Relaxed structures from a DFT study of these cases:
- a 2-atom Ir cluster on Ge(100)-(2×1), with one H on each dimer atom
- a single Ir adatom on Ge(100)-(2×1), with one H on each dimer atom
- a 3-atom Ir cluster on Ge(100)-(2×1), with one H on each dimer atom

They can include metastable forms and reference structures, such as a clean host or a free molecule. Learned potentials proposed many of the starting structures, and made any amorphous part.

A slab (Ge56H24Ir, net moment 1 μB), relaxed in r2SCAN+rVV10 with the first 32 atoms held:
81
Lattice="11.3135 0 0 0 11.3135 0 0 0 29.2" pbc="T T F"
H 3.676 0.85 2.007
H 9.33 0.848 2
H 4.807 1.982 2.007
H 10.466 1.984 2
H 0.845 3.676 2
H 6.504 3.679 2.007
H 1.981 4.812 2
H 7.635 4.81 2.007
H 3.673 6.505 2
H 9.332 6.507 2.007
H 4.81 7.641 2
H 10.464 7.638 2.007
H 0.847 9.335 2.007
H 6.502 9.333 2
H 1.979 10.467 2.007
H 7.638 10.469 2
Ge 2.827 0.002 2.937
Ge 8.484 0.002 2.937
Ge -0.001 2.83 2.937
Ge 5.656 2.83 2.937
Ge 2.827 5.659 2.937
Ge 8.484 5.659 2.937
Ge -0.001 8.487 2.937
Ge 5.656 8.487 2.937
Ge 1.413 1.416 4.352
Ge 7.07 1.416 4.352
Ge 4.241 4.244 4.352
Ge 9.898 4.244 4.352
Ge 1.413 7.073 4.352
Ge 7.07 7.073 4.352
Ge 4.241 9.901 4.352
Ge 9.898 9.901 4.352
Ge 11.291 0.031 5.758
Ge 2.81 2.837 5.763
Ge 8.505 2.813 5.763
Ge 0.018 5.64 5.762
Ge 5.649 5.676 5.762
Ge 2.846 8.467 5.762
Ge 8.455 8.508 5.759
Ge 5.673 11.294 5.763
Ge 4.241 1.403 7.106
Ge 7.083 4.245 7.107
Ge 9.889 7.076 7.082
Ge 1.409 9.91 7.082
Ge 1.419 4.237 7.239
Ge 4.248 7.066 7.238
Ge 9.897 1.424 7.255
Ge 7.062 9.902 7.255
Ge 11.257 8.542 8.43
Ge 5.647 2.839 8.46
Ge 8.508 5.666 8.482
Ge 2.819 11.292 8.48
Ge 8.465 0.021 8.71
Ge 0.012 2.832 8.719
Ge 2.836 5.65 8.682
Ge 5.652 8.473 8.718
Ge 1.323 7.165 9.861
Ge 1.493 1.339 10.019
Ge 6.98 1.505 10.013
Ge 4.31 4.175 10.017
Ge 9.847 4.315 10.048
Ge 7.144 6.992 10.018
Ge 9.942 9.856 10.015
Ge 4.17 9.952 10.045
Ge 5.127 0.534 11.282
Ge 3.354 2.304 11.28
Ge 7.95 3.359 11.283
Ge 6.179 5.131 11.28
Ge 10.812 6.222 11.307
Ge 8.992 7.989 11.272
Ge 2.27 8.982 11.306
Ge 0.498 10.801 11.273
H 2.314 6.122 12.531
Ir 1.247 7.229 12.572
H 5.514 0.174 12.727
H 2.974 2.686 12.72
H 8.308 2.971 12.728
H 5.798 5.513 12.72
H 8.595 8.391 12.704
H 0.098 11.199 12.705
H 1.27 7.126 14.163

A slab (Ge56H24Ir, net moment 1 μB), relaxed in r2SCAN+rVV10 with the first 32 atoms held:
81
Lattice="11.3135 0 0 0 11.3135 0 0 0 29.2" pbc="T T F"
H 3.676 0.85 2.007
H 9.33 0.848 2
H 4.807 1.982 2.007
H 10.466 1.984 2
H 0.845 3.676 2
H 6.504 3.679 2.007
H 1.981 4.812 2
H 7.635 4.81 2.007
H 3.673 6.505 2
H 9.332 6.507 2.007
H 4.81 7.641 2
H 10.464 7.638 2.007
H 0.847 9.335 2.007
H 6.502 9.333 2
H 1.979 10.467 2.007
H 7.638 10.469 2
Ge 2.827 0.002 2.937
Ge 8.484 0.002 2.937
Ge -0.001 2.83 2.937
Ge 5.656 2.83 2.937
Ge 2.827 5.659 2.937
Ge 8.484 5.659 2.937
Ge -0.001 8.487 2.937
Ge 5.656 8.487 2.937
Ge 1.413 1.416 4.352
Ge 7.07 1.416 4.352
Ge 4.241 4.244 4.352
Ge 9.898 4.244 4.352
Ge 1.413 7.073 4.352
Ge 7.07 7.073 4.352
Ge 4.241 9.901 4.352
Ge 9.898 9.901 4.352
Ge 11.292 0.028 5.761
Ge 2.81 2.839 5.76
Ge 8.505 2.811 5.763
Ge 0.018 5.641 5.762
Ge 5.646 5.677 5.761
Ge 2.845 8.468 5.763
Ge 8.457 8.508 5.76
Ge 5.674 11.295 5.762
Ge 4.242 1.407 7.101
Ge 7.078 4.243 7.102
Ge 9.894 7.078 7.087
Ge 1.41 9.908 7.089
Ge 1.421 4.24 7.238
Ge 4.245 7.067 7.241
Ge 9.897 1.422 7.257
Ge 7.063 9.903 7.254
Ge 11.26 8.542 8.447
Ge 5.647 2.837 8.46
Ge 8.5 5.668 8.471
Ge 2.822 11.3 8.475
Ge 8.465 0.017 8.714
Ge 0.011 2.838 8.713
Ge 2.834 5.651 8.69
Ge 5.657 8.473 8.715
Ge 1.295 7.132 9.889
Ge 1.493 1.349 10.012
Ge 6.981 1.505 10.014
Ge 4.312 4.175 10.017
Ge 9.842 4.325 10.03
Ge 7.148 6.993 10.016
Ge 9.938 9.852 10.029
Ge 4.177 9.962 10.03
Ge 5.124 0.537 11.283
Ge 3.352 2.309 11.28
Ge 7.956 3.36 11.274
Ge 6.184 5.131 11.277
Ge 9.003 7.969 11.28
Ge 2.276 9.017 11.296
Ge 0.494 10.821 11.271
Ge 10.798 6.168 11.36
H 2.465 6.265 12.507
Ir 1.299 7.269 12.534
H 5.508 0.171 12.727
H 2.97 2.689 12.72
H 8.322 2.977 12.719
H 5.803 5.511 12.718
H 8.585 8.379 12.704
H 0.104 11.219 12.706
H 1.825 7.652 13.994

A slab (Ge56H24Ir, net moment 1 μB), relaxed in r2SCAN+rVV10 with the first 32 atoms held:
81
Lattice="11.3135 0 0 0 11.3135 0 0 0 29.2" pbc="T T F"
H 3.676 0.85 2.007
H 9.33 0.848 2
H 4.807 1.982 2.007
H 10.466 1.984 2
H 0.845 3.676 2
H 6.504 3.679 2.007
H 1.981 4.812 2
H 7.635 4.81 2.007
H 3.673 6.505 2
H 9.332 6.507 2.007
H 4.81 7.641 2
H 10.464 7.638 2.007
H 0.847 9.335 2.007
H 6.502 9.333 2
H 1.979 10.467 2.007
H 7.638 10.469 2
Ge 2.827 0.002 2.937
Ge 8.484 0.002 2.937
Ge -0.001 2.83 2.937
Ge 5.656 2.83 2.937
Ge 2.827 5.659 2.937
Ge 8.484 5.659 2.937
Ge -0.001 8.487 2.937
Ge 5.656 8.487 2.937
Ge 1.413 1.416 4.352
Ge 7.07 1.416 4.352
Ge 4.241 4.244 4.352
Ge 9.898 4.244 4.352
Ge 1.413 7.073 4.352
Ge 7.07 7.073 4.352
Ge 4.241 9.901 4.352
Ge 9.898 9.901 4.352
Ge 11.308 0.013 5.766
Ge 8.493 2.813 5.762
Ge 2.807 2.851 5.757
Ge 0.018 5.64 5.755
Ge 5.641 5.662 5.764
Ge 2.839 8.482 5.761
Ge 8.463 8.509 5.759
Ge 5.681 11.291 5.763
Ge 4.237 1.412 7.085
Ge 7.057 4.223 7.127
Ge 9.903 7.078 7.084
Ge 1.438 9.922 7.133
Ge 9.89 1.412 7.227
Ge 1.413 4.245 7.246
Ge 4.247 7.079 7.22
Ge 7.065 9.887 7.258
Ge 8.489 5.663 8.447
Ge 2.883 0.017 8.512
Ge 5.626 2.781 8.5
Ge 0.003 8.488 8.454
Ge 11.284 2.838 8.684
Ge 2.816 5.695 8.679
Ge 5.624 8.486 8.708
Ge 8.494 11.308 8.702
Ge 1.451 1.343 9.986
Ge 4.33 4.224 9.989
Ge 9.828 4.343 10.001
Ge 7.148 7.008 9.984
Ge 1.339 7.165 10.013
Ge 9.983 9.827 10.008
Ge 7.008 1.478 10.059
Ge 4.252 10.029 10.081
Ge 2.339 9.022 11.243
Ge 2.966 2.715 11.329
Ge 7.984 3.374 11.267
Ge 6.214 5.145 11.265
Ge 10.791 6.198 11.257
Ge 9.01 7.963 11.259
Ge 0.542 10.776 11.27
Ir 5.968 11.181 11.419
H 7.363 0.103 12.2
Ge 4.39 1.012 12.494
H 2.215 3.45 12.458
H 8.362 3.032 12.718
H 5.805 5.529 12.698
H 11.158 5.818 12.703
H 8.629 8.334 12.703
H 2.65 8.63 12.701
H 0.155 11.166 12.707

A slab (Ge56H24Ir, net moment 1 μB), relaxed in r2SCAN+rVV10 with the first 32 atoms held:
81
Lattice="11.3135 0 0 0 11.3135 0 0 0 29.2" pbc="T T F"
H 3.676 0.85 2.007
H 9.33 0.848 2
H 4.807 1.982 2.007
H 10.466 1.984 2
H 0.845 3.676 2
H 6.504 3.679 2.007
H 1.981 4.812 2
H 7.635 4.81 2.007
H 3.673 6.505 2
H 9.332 6.507 2.007
H 4.81 7.641 2
H 10.464 7.638 2.007
H 0.847 9.335 2.007
H 6.502 9.333 2
H 1.979 10.467 2.007
H 7.638 10.469 2
Ge 2.827 0.002 2.937
Ge 8.484 0.002 2.937
Ge -0.001 2.83 2.937
Ge 5.656 2.83 2.937
Ge 2.827 5.659 2.937
Ge 8.484 5.659 2.937
Ge -0.001 8.487 2.937
Ge 5.656 8.487 2.937
Ge 1.413 1.416 4.352
Ge 7.07 1.416 4.352
Ge 4.241 4.244 4.352
Ge 9.898 4.244 4.352
Ge 1.413 7.073 4.352
Ge 7.07 7.073 4.352
Ge 4.241 9.901 4.352
Ge 9.898 9.901 4.352
Ge 11.296 0.021 5.76
Ge 2.808 2.847 5.761
Ge 8.493 2.815 5.759
Ge 0.014 5.649 5.759
Ge 5.635 5.678 5.764
Ge 2.85 8.46 5.762
Ge 8.464 8.508 5.764
Ge 5.682 11.292 5.761
Ge 4.245 1.411 7.086
Ge 7.062 4.245 7.1
Ge 9.897 7.081 7.1
Ge 1.418 9.898 7.086
Ge 9.893 1.42 7.235
Ge 1.409 4.25 7.235
Ge 4.243 7.067 7.261
Ge 7.074 9.899 7.262
Ge 5.647 2.814 8.468
Ge 8.485 5.657 8.458
Ge 0.015 8.496 8.468
Ge 2.852 11.291 8.457
Ge 8.497 0.009 8.718
Ge 11.301 2.842 8.684
Ge 2.82 5.646 8.719
Ge 5.657 8.485 8.725
Ge 1.478 1.341 9.911
Ge 7.004 1.491 10.012
Ge 4.302 4.146 10.023
Ge 9.823 4.32 10.01
Ge 7.151 6.991 10.012
Ge 1.338 7.141 10.013
Ge 9.996 9.839 10.022
Ge 4.17 9.972 10.036
Ge 5.171 0.507 11.298
Ge 7.961 3.357 11.273
Ge 6.186 5.123 11.265
Ge 10.785 6.183 11.273
Ge 9.018 7.957 11.265
Ge 2.318 8.978 11.3
Ge 3.438 2.365 11.531
Ge 0.454 10.709 11.536
Ir 1.595 1.237 12.445
H 0.52 2.338 12.489
H 5.624 0.053 12.698
H 8.34 2.979 12.714
H 5.81 5.501 12.709
H 11.162 5.803 12.714
H 8.64 8.334 12.708
H 2.774 8.522 12.699
H 1.511 1.359 14.045

A slab (Ge56H24Ir, net moment 1 μB), relaxed in r2SCAN+rVV10 with the first 32 atoms held:
81
Lattice="11.3135 0 0 0 11.3135 0 0 0 29.2" pbc="T T F"
H 3.676 0.85 2.007
H 9.33 0.848 2
H 4.807 1.982 2.007
H 10.466 1.984 2
H 0.845 3.676 2
H 6.504 3.679 2.007
H 1.981 4.812 2
H 7.635 4.81 2.007
H 3.673 6.505 2
H 9.332 6.507 2.007
H 4.81 7.641 2
H 10.464 7.638 2.007
H 0.847 9.335 2.007
H 6.502 9.333 2
H 1.979 10.467 2.007
H 7.638 10.469 2
Ge 2.827 0.002 2.937
Ge 8.484 0.002 2.937
Ge -0.001 2.83 2.937
Ge 5.656 2.83 2.937
Ge 2.827 5.659 2.937
Ge 8.484 5.659 2.937
Ge -0.001 8.487 2.937
Ge 5.656 8.487 2.937
Ge 1.413 1.416 4.352
Ge 7.07 1.416 4.352
Ge 4.241 4.244 4.352
Ge 9.898 4.244 4.352
Ge 1.413 7.073 4.352
Ge 7.07 7.073 4.352
Ge 4.241 9.901 4.352
Ge 9.898 9.901 4.352
Ge 11.29 0.032 5.755
Ge 2.807 2.84 5.758
Ge 8.506 2.811 5.76
Ge 0.021 5.638 5.759
Ge 5.646 5.678 5.757
Ge 2.848 8.465 5.76
Ge 8.454 8.509 5.756
Ge 5.675 11.293 5.76
Ge 4.24 1.404 7.098
Ge 7.082 4.246 7.098
Ge 9.891 7.077 7.078
Ge 1.408 9.908 7.078
Ge 1.421 4.239 7.242
Ge 4.247 7.064 7.241
Ge 9.896 1.422 7.256
Ge 7.063 9.903 7.256
Ge 11.257 8.542 8.429
Ge 5.647 2.839 8.45
Ge 8.508 5.664 8.469
Ge 2.822 11.292 8.469
Ge 8.468 0.018 8.712
Ge 0.016 2.828 8.715
Ge 2.832 5.653 8.691
Ge 5.657 8.47 8.715
Ge 1.316 7.175 9.871
Ge 1.497 1.328 10.012
Ge 6.976 1.51 10.002
Ge 4.316 4.169 10.013
Ge 9.842 4.315 10.031
Ge 7.156 6.988 10.012
Ge 9.949 9.85 10.017
Ge 4.17 9.957 10.03
Ge 5.121 0.535 11.278
Ge 3.355 2.301 11.273
Ge 7.949 3.365 11.279
Ge 6.184 5.131 11.274
Ge 10.805 6.199 11.346
Ge 9.002 7.981 11.271
Ge 0.507 10.793 11.272
Ge 2.291 8.992 11.351
H 2.324 6.131 12.542
Ir 1.248 7.23 12.564
H 5.515 0.175 12.72
H 2.974 2.68 12.713
H 8.31 2.971 12.72
H 5.804 5.512 12.713
H 8.583 8.393 12.693
H 0.093 11.215 12.693
H 1.271 7.147 14.157

A slab (Ge56H24Ir, net moment 1 μB), relaxed in r2SCAN+rVV10 with the first 32 atoms held:
81
Lattice="11.3135 0 0 0 11.3135 0 0 0 29.2" pbc="T T F"
H 3.676 0.85 2.007
H 9.33 0.848 2
H 4.807 1.982 2.007
H 10.466 1.984 2
H 0.845 3.676 2
H 6.504 3.679 2.007
H 1.981 4.812 2
H 7.635 4.81 2.007
H 3.673 6.505 2
H 9.332 6.507 2.007
H 4.81 7.641 2
H 10.464 7.638 2.007
H 0.847 9.335 2.007
H 6.502 9.333 2
H 1.979 10.467 2.007
H 7.638 10.469 2
Ge 2.827 0.002 2.937
Ge 8.484 0.002 2.937
Ge -0.001 2.83 2.937
Ge 5.656 2.83 2.937
Ge 2.827 5.659 2.937
Ge 8.484 5.659 2.937
Ge -0.001 8.487 2.937
Ge 5.656 8.487 2.937
Ge 1.413 1.416 4.352
Ge 7.07 1.416 4.352
Ge 4.241 4.244 4.352
Ge 9.898 4.244 4.352
Ge 1.413 7.073 4.352
Ge 7.07 7.073 4.352
Ge 4.241 9.901 4.352
Ge 9.898 9.901 4.352
Ge 11.289 0.03 5.757
Ge 2.808 2.842 5.756
Ge 8.506 2.81 5.761
Ge 0.021 5.639 5.759
Ge 5.643 5.678 5.758
Ge 2.847 8.465 5.76
Ge 8.457 8.509 5.756
Ge 5.676 11.293 5.759
Ge 4.241 1.407 7.093
Ge 7.079 4.246 7.096
Ge 9.896 7.079 7.082
Ge 1.409 9.907 7.081
Ge 1.421 4.24 7.239
Ge 4.244 7.065 7.243
Ge 9.896 1.421 7.258
Ge 7.064 9.902 7.255
Ge 5.647 2.837 8.449
Ge 11.269 8.537 8.445
Ge 8.503 5.667 8.463
Ge 2.821 11.301 8.461
Ge 8.469 0.013 8.715
Ge 0.012 2.835 8.712
Ge 2.831 5.654 8.697
Ge 5.661 8.468 8.711
Ge 1.272 7.12 9.897
Ge 1.496 1.337 10.005
Ge 6.975 1.506 10.003
Ge 4.318 4.168 10.012
Ge 9.84 4.327 10.021
Ge 7.159 6.989 10.012
Ge 9.947 9.84 10.025
Ge 4.17 9.962 10.012
Ge 5.115 0.536 11.276
Ge 3.353 2.303 11.272
Ge 7.954 3.362 11.27
Ge 6.188 5.128 11.27
Ge 9.01 7.963 11.283
Ge 2.29 9.022 11.338
Ge 0.499 10.813 11.267
Ge 10.78 6.144 11.431
H 2.444 6.252 12.518
Ir 1.288 7.266 12.528
H 5.504 0.165 12.716
H 2.971 2.679 12.712
H 8.318 2.974 12.712
H 5.809 5.507 12.71
H 8.562 8.398 12.69
H 0.097 11.23 12.693
H 1.72 7.571 14.037

A slab (Ge56H24Ir), relaxed in PBEsol with the first 32 atoms held:
81
Lattice="11.3135 0 0 0 11.3135 0 0 0 29.2" pbc="T T F"
H 3.676 0.85 2.007
H 9.33 0.848 2
H 4.807 1.982 2.007
H 10.466 1.984 2
H 0.845 3.676 2
H 6.504 3.679 2.007
H 1.981 4.812 2
H 7.635 4.81 2.007
H 3.673 6.505 2
H 9.332 6.507 2.007
H 4.81 7.641 2
H 10.464 7.638 2.007
H 0.847 9.335 2.007
H 6.502 9.333 2
H 1.979 10.467 2.007
H 7.638 10.469 2
Ge 2.827 0.002 2.937
Ge 8.484 0.002 2.937
Ge -0.001 2.83 2.937
Ge 5.656 2.83 2.937
Ge 2.827 5.659 2.937
Ge 8.484 5.659 2.937
Ge -0.001 8.487 2.937
Ge 5.656 8.487 2.937
Ge 1.413 1.416 4.352
Ge 7.07 1.416 4.352
Ge 4.241 4.244 4.352
Ge 9.898 4.244 4.352
Ge 1.413 7.073 4.352
Ge 7.07 7.073 4.352
Ge 4.241 9.901 4.352
Ge 9.898 9.901 4.352
Ge 11.289 0.028 5.763
Ge 2.809 2.843 5.762
Ge 8.507 2.809 5.768
Ge 0.022 5.639 5.767
Ge 5.642 5.676 5.761
Ge 2.847 8.464 5.767
Ge 8.458 8.51 5.764
Ge 5.677 11.292 5.768
Ge 4.239 1.406 7.105
Ge 7.08 4.247 7.105
Ge 9.9 7.081 7.095
Ge 1.404 9.9 7.095
Ge 9.898 1.42 7.269
Ge 1.422 4.244 7.251
Ge 4.242 7.063 7.25
Ge 7.065 9.901 7.269
Ge 5.653 2.833 8.466
Ge 8.497 5.675 8.479
Ge 11.289 8.51 8.485
Ge 2.81 11.302 8.479
Ge 8.483 0.003 8.74
Ge 0.015 2.836 8.731
Ge 2.828 5.658 8.73
Ge 5.649 8.47 8.731
Ge 1.489 1.333 10.033
Ge 6.985 1.501 10.017
Ge 4.322 4.164 10.03
Ge 9.847 4.346 10.028
Ge 7.151 6.996 10.032
Ge 1.336 7.16 9.958
Ge 4.138 9.95 10.027
Ge 9.968 9.832 10.059
Ge 5.111 0.532 11.289
Ge 3.356 2.298 11.294
Ge 7.953 3.375 11.29
Ge 6.187 5.13 11.294
Ge 8.989 7.973 11.322
Ge 0.515 10.807 11.324
Ge 10.739 6.143 11.535
Ge 2.349 9.059 11.546
Ir 1.212 7.27 12.546
H 2.296 6.169 12.619
H 5.499 0.16 12.743
H 2.977 2.677 12.746
H 8.325 2.986 12.744
H 5.808 5.51 12.746
H 8.506 8.435 12.722
H 0.05 11.294 12.722
H 1.27 7.195 14.145

A slab (Ge56H24Ir), relaxed in rev-vdW-DF2 with the first 32 atoms held:
81
Lattice="11.3135 0 0 0 11.3135 0 0 0 29.2" pbc="T T F"
H 3.676 0.85 2.007
H 9.33 0.848 2
H 4.807 1.982 2.007
H 10.466 1.984 2
H 0.845 3.676 2
H 6.504 3.679 2.007
H 1.981 4.812 2
H 7.635 4.81 2.007
H 3.673 6.505 2
H 9.332 6.507 2.007
H 4.81 7.641 2
H 10.464 7.638 2.007
H 0.847 9.335 2.007
H 6.502 9.333 2
H 1.979 10.467 2.007
H 7.638 10.469 2
Ge 2.827 0.002 2.937
Ge 8.484 0.002 2.937
Ge -0.001 2.83 2.937
Ge 5.656 2.83 2.937
Ge 2.827 5.659 2.937
Ge 8.484 5.659 2.937
Ge -0.001 8.487 2.937
Ge 5.656 8.487 2.937
Ge 1.413 1.416 4.352
Ge 7.07 1.416 4.352
Ge 4.241 4.244 4.352
Ge 9.898 4.244 4.352
Ge 1.413 7.073 4.352
Ge 7.07 7.073 4.352
Ge 4.241 9.901 4.352
Ge 9.898 9.901 4.352
Ge 11.292 0.025 5.793
Ge 2.811 2.842 5.791
Ge 8.504 2.811 5.798
Ge 0.02 5.641 5.798
Ge 5.644 5.674 5.79
Ge 2.844 8.466 5.799
Ge 8.461 8.507 5.794
Ge 5.675 11.295 5.798
Ge 4.239 1.407 7.169
Ge 7.078 4.247 7.168
Ge 9.9 7.082 7.163
Ge 1.403 9.899 7.162
Ge 9.898 1.419 7.319
Ge 1.425 4.245 7.303
Ge 4.241 7.06 7.302
Ge 7.067 9.901 7.32
Ge 5.649 2.837 8.561
Ge 8.495 5.675 8.572
Ge 11.281 8.518 8.585
Ge 2.81 11.304 8.571
Ge 8.482 0.004 8.82
Ge 0.018 2.833 8.807
Ge 2.822 5.664 8.815
Ge 5.651 8.468 8.806
Ge 6.987 1.498 10.131
Ge 9.856 4.34 10.138
Ge 7.146 7.001 10.149
Ge 1.334 7.163 10.08
Ge 4.142 9.941 10.138
Ge 1.484 1.337 10.15
Ge 4.312 4.173 10.15
Ge 9.96 9.841 10.187
Ge 5.119 0.52 11.438
Ge 3.345 2.309 11.446
Ge 7.963 3.367 11.439
Ge 6.176 5.141 11.447
Ge 8.977 7.98 11.478
Ge 0.509 10.819 11.481
Ge 10.752 6.123 11.702
Ge 2.37 9.046 11.716
H 2.357 6.108 12.726
Ir 1.264 7.216 12.718
H 0.02 0.022 12.869
H 5.527 0.132 12.89
H 2.945 2.704 12.896
H 8.352 2.958 12.891
H 5.781 5.541 12.897
H 8.466 8.464 12.869
H 1.341 7.121 14.32

A slab (Ge56H24Ir2), relaxed in r2SCAN+rVV10 with the first 32 atoms held:
82
Lattice="11.3135 0 0 0 11.3135 0 0 0 29.2" pbc="T T F"
H 3.676 0.85 2.007
H 9.33 0.848 2
H 4.807 1.982 2.007
H 10.466 1.984 2
H 0.845 3.676 2
H 6.504 3.679 2.007
H 1.981 4.812 2
H 7.635 4.81 2.007
H 3.673 6.505 2
H 9.332 6.507 2.007
H 4.81 7.641 2
H 10.464 7.638 2.007
H 0.847 9.335 2.007
H 6.502 9.333 2
H 1.979 10.467 2.007
H 7.638 10.469 2
Ge 2.827 0.002 2.937
Ge 8.484 0.002 2.937
Ge -0.001 2.83 2.937
Ge 5.656 2.83 2.937
Ge 2.827 5.659 2.937
Ge 8.484 5.659 2.937
Ge -0.001 8.487 2.937
Ge 5.656 8.487 2.937
Ge 1.413 1.416 4.352
Ge 7.07 1.416 4.352
Ge 4.241 4.244 4.352
Ge 9.898 4.244 4.352
Ge 1.413 7.073 4.352
Ge 7.07 7.073 4.352
Ge 4.241 9.901 4.352
Ge 9.898 9.901 4.352
Ge 5.655 0.012 5.762
Ge 11.29 0.024 5.751
Ge 2.827 2.819 5.763
Ge 8.506 2.808 5.751
Ge 5.629 5.685 5.755
Ge 11.302 5.659 5.762
Ge 2.854 8.46 5.756
Ge 8.495 8.487 5.763
Ge 7.072 4.242 7.075
Ge 1.411 9.903 7.076
Ge 4.242 1.416 7.189
Ge 9.898 1.416 7.243
Ge 1.413 4.244 7.17
Ge 9.898 7.073 7.189
Ge 7.07 9.901 7.17
Ge 4.242 7.073 7.25
Ge 5.672 2.907 8.521
Ge 8.407 5.642 8.521
Ge 0.076 8.503 8.522
Ge 2.811 11.238 8.522
Ge 0.022 2.853 8.643
Ge 2.794 5.625 8.643
Ge 5.689 8.52 8.643
Ge 8.461 11.292 8.643
Ge 1.508 1.392 9.98
Ge 6.975 1.441 9.98
Ge 9.873 4.339 9.98
Ge 9.922 9.806 9.98
Ge 4.336 4.298 10.054
Ge 7.016 6.978 10.054
Ge 1.466 7.167 10.055
Ge 4.147 9.848 10.055
Ge 5.096 0.493 11.256
Ge 3.387 2.34 11.256
Ge 8.308 3.006 11.325
Ge 10.822 6.218 11.256
Ge 8.973 7.927 11.256
Ge 0.174 11.14 11.325
Ir 5.156 6.158 11.449
Ir 3.326 7.988 11.45
H 3.447 6.28 11.987
H 5.035 7.867 11.987
Ge 1.821 9.493 12.149
Ge 6.66 4.653 12.153
H 10.838 0.476 12.559
H 8.958 2.356 12.558
H 5.513 0.194 12.71
H 2.972 2.64 12.71
H 11.12 5.802 12.71
H 8.674 8.342 12.71

A slab (Ge56H24Ir2), relaxed in PBEsol with the first 32 atoms held:
82
Lattice="11.3135 0 0 0 11.3135 0 0 0 29.2" pbc="T T F"
H 3.676 0.85 2.007
H 9.33 0.848 2
H 4.807 1.982 2.007
H 10.466 1.984 2
H 0.845 3.676 2
H 6.504 3.679 2.007
H 1.981 4.812 2
H 7.635 4.81 2.007
H 3.673 6.505 2
H 9.332 6.507 2.007
H 4.81 7.641 2
H 10.464 7.638 2.007
H 0.847 9.335 2.007
H 6.502 9.333 2
H 1.979 10.467 2.007
H 7.638 10.469 2
Ge 2.827 0.002 2.937
Ge 8.484 0.002 2.937
Ge -0.001 2.83 2.937
Ge 5.656 2.83 2.937
Ge 2.827 5.659 2.937
Ge 8.484 5.659 2.937
Ge -0.001 8.487 2.937
Ge 5.656 8.487 2.937
Ge 1.413 1.416 4.352
Ge 7.07 1.416 4.352
Ge 4.241 4.244 4.352
Ge 9.898 4.244 4.352
Ge 1.413 7.073 4.352
Ge 7.07 7.073 4.352
Ge 4.241 9.901 4.352
Ge 9.898 9.901 4.352
Ge 5.654 0.013 5.768
Ge 11.288 0.026 5.755
Ge 2.829 2.818 5.768
Ge 8.509 2.805 5.755
Ge 5.627 5.687 5.76
Ge 11.301 5.66 5.768
Ge 2.855 8.459 5.761
Ge 8.496 8.485 5.768
Ge 7.072 4.242 7.081
Ge 1.41 9.904 7.082
Ge 4.241 1.416 7.204
Ge 1.415 4.247 7.179
Ge 9.898 7.073 7.204
Ge 7.067 9.899 7.179
Ge 9.898 1.416 7.256
Ge 4.242 7.073 7.263
Ge 5.672 2.91 8.537
Ge 8.405 5.642 8.537
Ge 0.078 8.503 8.538
Ge 2.811 11.236 8.538
Ge 0.024 2.855 8.656
Ge 2.795 5.627 8.661
Ge 5.688 8.519 8.661
Ge 8.459 11.291 8.656
Ge 1.509 1.393 9.999
Ge 6.973 1.438 9.998
Ge 9.876 4.34 9.998
Ge 9.92 9.805 9.999
Ge 4.344 4.303 10.076
Ge 7.011 6.97 10.076
Ge 1.472 7.176 10.077
Ge 4.138 9.842 10.076
Ge 5.089 0.491 11.272
Ge 3.395 2.341 11.273
Ge 8.314 3 11.346
Ge 10.823 6.225 11.272
Ge 8.973 7.919 11.273
Ge 0.169 11.145 11.347
Ir 5.155 6.159 11.463
Ir 3.328 7.986 11.464
H 3.446 6.277 11.996
H 5.037 7.868 11.996
Ge 6.664 4.65 12.172
Ge 1.819 9.495 12.171
H 10.825 0.489 12.589
H 8.972 2.342 12.588
H 5.507 0.197 12.738
H 2.977 2.635 12.739
H 11.117 5.807 12.739
H 8.678 8.337 12.739

A slab (Ge56H24Ir2), relaxed in rev-vdW-DF2 with the first 32 atoms held:
82
Lattice="11.3135 0 0 0 11.3135 0 0 0 29.2" pbc="T T F"
H 3.676 0.85 2.007
H 9.33 0.848 2
H 4.807 1.982 2.007
H 10.466 1.984 2
H 0.845 3.676 2
H 6.504 3.679 2.007
H 1.981 4.812 2
H 7.635 4.81 2.007
H 3.673 6.505 2
H 9.332 6.507 2.007
H 4.81 7.641 2
H 10.464 7.638 2.007
H 0.847 9.335 2.007
H 6.502 9.333 2
H 1.979 10.467 2.007
H 7.638 10.469 2
Ge 2.827 0.002 2.937
Ge 8.484 0.002 2.937
Ge -0.001 2.83 2.937
Ge 5.656 2.83 2.937
Ge 2.827 5.659 2.937
Ge 8.484 5.659 2.937
Ge -0.001 8.487 2.937
Ge 5.656 8.487 2.937
Ge 1.413 1.416 4.352
Ge 7.07 1.416 4.352
Ge 4.241 4.244 4.352
Ge 9.898 4.244 4.352
Ge 1.413 7.073 4.352
Ge 7.07 7.073 4.352
Ge 4.241 9.901 4.352
Ge 9.898 9.901 4.352
Ge 5.651 0.015 5.797
Ge 11.29 0.024 5.784
Ge 2.831 2.817 5.798
Ge 8.507 2.807 5.784
Ge 5.629 5.685 5.791
Ge 11.299 5.663 5.797
Ge 2.854 8.46 5.792
Ge 8.497 8.483 5.798
Ge 7.073 4.241 7.147
Ge 1.41 9.905 7.148
Ge 1.419 4.251 7.237
Ge 7.063 9.895 7.237
Ge 4.241 1.416 7.266
Ge 9.898 1.416 7.31
Ge 4.242 7.072 7.322
Ge 9.898 7.073 7.266
Ge 5.675 2.905 8.628
Ge 8.409 5.639 8.629
Ge 0.075 8.505 8.629
Ge 2.809 11.239 8.629
Ge 0.023 2.855 8.735
Ge 8.459 11.291 8.735
Ge 2.799 5.627 8.751
Ge 5.687 8.516 8.751
Ge 1.503 1.395 10.121
Ge 6.982 1.438 10.122
Ge 9.875 4.332 10.122
Ge 9.919 9.812 10.121
Ge 4.355 4.308 10.198
Ge 7.006 6.96 10.198
Ge 1.476 7.182 10.197
Ge 4.132 9.838 10.197
Ge 5.098 0.48 11.424
Ge 3.387 2.353 11.424
Ge 10.834 6.216 11.424
Ge 8.961 7.928 11.424
Ge 8.32 2.993 11.512
Ge 0.157 11.157 11.509
Ir 5.167 6.148 11.617
Ir 3.313 8.001 11.615
H 3.438 6.274 12.134
H 5.039 7.875 12.137
Ge 6.663 4.652 12.434
Ge 1.815 9.498 12.426
H 10.76 0.555 12.698
H 9.032 2.281 12.7
H 5.539 0.167 12.888
H 2.946 2.666 12.887
H 11.146 5.777 12.888
H 8.648 8.369 12.887
